Relaxed surfaces of WCrO6 (C2/m)

Miller indices refer to the conventional cell with roughly a = 7.4 Å, b = 7.2 Å, c = 9.5 Å, beta = 90.3°. A slab's termination, or an adsorbate's site, needn't be the most stable one. Unless it was free, the lattice is the bulk crystal's, which may come from another functional.

A (001) slab (4 Cr, 24 O and 4 W atoms), relaxed in r2SCAN+rVV10 with the first 20 atoms held:
32
Lattice="5.2581 0 0 0.1236 5.2567 0 0 0 30.7854" pbc="T T F"
O 3.023 0.016 11.632
W 4.184 1.519 11.632
O 0.087 3.022 11.632
W 1.617 4.147 11.632
O 2.715 2.652 12.037
O 4.553 1.218 13.486
O 1.325 4.523 13.486
O 4.068 3.973 14.174
Cr 5.176 5.055 14.361
O 1.932 1.887 14.892
O 0.041 0.04 15.893
Cr 2.179 2.129 16.425
O 3.287 3.211 16.611
O 2.678 0.709 17.299
O 0.772 2.661 17.299
O 4.64 4.532 18.748
W 3.048 0.409 19.154
O 4.209 1.912 19.154
W 0.48 3.037 19.154
O 2.01 4.163 19.154
O 2.701 2.639 7.418
O 4.319 4.219 8.632
Cr 3.207 3.133 8.806
O 3.803 1.82 9.789
O 1.908 3.759 9.789
O 0.39 0.381 11.206
O 1.584 1.547 19.579
O 3.429 0.108 20.997
O 0.189 3.425 20.997
Cr 4.148 4.051 21.979
O 3.036 2.965 22.153
O 4.654 4.545 23.368

A (001) slab (6 Cr, 36 O and 6 W atoms), relaxed in r2SCAN+rVV10 with the first 18 atoms held:
48
Lattice="5.2581 0 0 0.1236 5.2567 0 0 0 38.3076" pbc="T T F"
O 1.932 1.887 14.892
O 0.041 0.04 15.893
Cr 2.179 2.129 16.425
O 3.287 3.211 16.611
O 2.678 0.709 17.299
O 0.772 2.661 17.299
O 4.64 4.532 18.748
W 3.048 0.409 19.154
O 4.209 1.912 19.154
W 0.48 3.037 19.154
O 2.01 4.163 19.154
O 1.579 1.543 19.559
O 3.417 0.109 21.008
O 0.189 3.413 21.008
O 2.932 2.864 21.697
Cr 4.04 3.946 21.883
O 0.796 0.778 22.414
O 4.287 4.187 23.415
O 2.628 2.567 7.464
O 4.27 4.17 8.61
Cr 3.162 3.089 8.83
O 3.791 1.79 9.821
O 1.879 3.748 9.821
O 0.469 0.458 11.251
O 5.331 3.12 11.644
O 3.244 5.256 11.644
W 4.309 1.681 11.652
W 1.781 4.268 11.652
O 2.712 2.649 12.055
O 4.564 1.224 13.493
O 1.331 4.534 13.493
O 4.066 3.971 14.182
Cr 5.174 5.054 14.361
Cr 1.045 1.02 23.946
O 2.153 2.103 24.125
O 4.888 1.54 24.814
O 1.655 4.851 24.814
O 3.507 3.425 26.252
O 2.975 0.819 26.663
W 4.438 1.806 26.655
O 0.888 2.955 26.663
W 1.91 4.394 26.655
O 0.368 0.359 27.056
O 4.34 2.326 28.487
O 2.428 4.284 28.487
Cr 3.057 2.986 29.477
O 1.949 1.904 29.698
O 3.591 3.508 30.844
